Relaxed structures: Im-3m Mo(110) on P63/mmc Tc(10-10)

7 cells of Mo(110) on 4 of Tc(10-10), with [1-13] along [1-21-3]; the film is strained by +0.4% and −2.9% in the plane and +1.0% along its normal. The learned potential PET-MAD placed the film on the substrate, for up to three pairs of terminations. DFT then relaxed up to 6 Å on each side of the interface, with the rest of the substrate held and the rest of the film rigid, and the same atoms of each slab alone.

The strained slab of Im-3m Mo(110) alone (Mo42), relaxed in r2SCAN+rVV10:
42
Lattice="2.7333 4.3765 0 -8.1999 4.3765 0 0 0 25.6" pbc="T T F"
Mo -0.78 1.405 7.249
Mo 1.563 2.656 7.249
Mo -2.732 3.281 7.249
Mo -7.027 3.906 7.249
Mo -0.389 4.531 7.249
Mo -4.685 5.157 7.249
Mo -2.342 6.407 7.249
Mo -2.928 1.719 9.411
Mo -0.585 2.969 9.411
Mo -4.88 3.594 9.411
Mo 1.758 4.219 9.411
Mo -2.537 4.845 9.411
Mo -6.832 5.47 9.411
Mo -4.49 6.72 9.411
Mo -0.78 1.406 11.665
Mo 1.563 2.656 11.665
Mo -2.732 3.282 11.665
Mo -7.027 3.907 11.665
Mo -0.389 4.532 11.665
Mo -4.685 5.157 11.665
Mo -2.342 6.408 11.665
Mo -2.927 1.719 13.918
Mo -0.584 2.969 13.918
Mo -4.879 3.594 13.918
Mo 1.759 4.22 13.918
Mo -2.537 4.845 13.918
Mo -6.832 5.47 13.918
Mo -4.489 6.721 13.918
Mo -0.78 1.403 16.16
Mo 1.563 2.654 16.16
Mo -2.732 3.279 16.16
Mo -7.027 3.904 16.16
Mo -0.389 4.529 16.16
Mo -4.685 5.155 16.16
Mo -2.342 6.405 16.16
Mo -2.929 1.717 18.327
Mo -0.587 2.968 18.327
Mo -4.882 3.593 18.327
Mo 1.756 4.218 18.327
Mo -2.539 4.843 18.327
Mo -6.834 5.468 18.327
Mo -4.491 6.719 18.327
